Orthorhombic Ba2HgP2 from first principles

This crystal was derived from Ba2MgP2 (Cmc21; itself a constructed crystal) by replacing Mg by Cu, then replacing Cu by Hg.

How was it computed?
VASP relaxed the cell in r2SCAN, with PBE PAW potentials (P, Ba_sv_GW, Hg), a 520 eV cutoff, Gaussian smearing of 0.1 eV. That geometry also served for the hybrid HSE06 (VASP). A copy was also relaxed with PBEsol (VASP).

Computing times, on virtual CPUs of a shared Intel Xeon server
Method | k-points | One run
r2SCAN (VASP) | 8×4×8 | not given
r2SCAN (GPAW) | 8×4×8 | 27 min on 8 CPUs
PBEsol (VASP) | 8×4×8 | not given
MS-B86bl (VASP) | 8×4×8 | not given
HSEsol (VASP) | 4×2×4 | not given
HSE06 (VASP) | 4×2×4 | not given
One run is the wall time to compute the 10-atom cell from scratch, at fixed geometry with those k-points, plus any analysis of its bands, orbitals and charges, which differs between methods.

Spin-orbit coupling is left out of the properties listed below, though the crystal holds Hg. The formation energy's elemental references include orthorhombic P.

Where are the atoms?
The crystal is orthorhombic (Cmc21). Its primitive cell in fractional coordinates:
a, b, c = 4.472, 7.883, 9.095 Å; α, β, γ = 90°, 75.77°, 90°
Hg 0.3918 0.6294 0.2163
Hg 0.6082 0.1294 0.7837
P 0.1703 0.2376 0.6595
P 0.8297 0.7376 0.3405
P 0.4342 0.3016 0.1316
P 0.5658 0.8016 0.8684
Ba 0.0344 0.4999 0.9312
Ba 0.9656 0.9999 0.0688
Ba 0.2044 0.8357 0.5912
Ba 0.7956 0.3357 0.4088

What does the calculation predict?
Property | r2SCAN | HSE06 | PBEsol
Band gap (eV) | 0.63 | 0.99 | 0.36
Formation energy (eV/atom) | −0.991 | n/a | −0.878
Volume per atom (Å³) | 31.08 | n/a | 29.32
Harmonic-mean electron mass (m_e) | 0.221 | n/a | 0.164
Harmonic-mean hole mass (m_e) | 0.31 | n/a | 0.28

In r2SCAN the gap is direct; the valence edge is mainly P p; the conduction edge is mainly Hg s, P s and P p.

What is known of its stability?
At 0 K, the machine-learned potential PET-OMAD-S finds no imaginary vibration in a supercell of 20 atoms.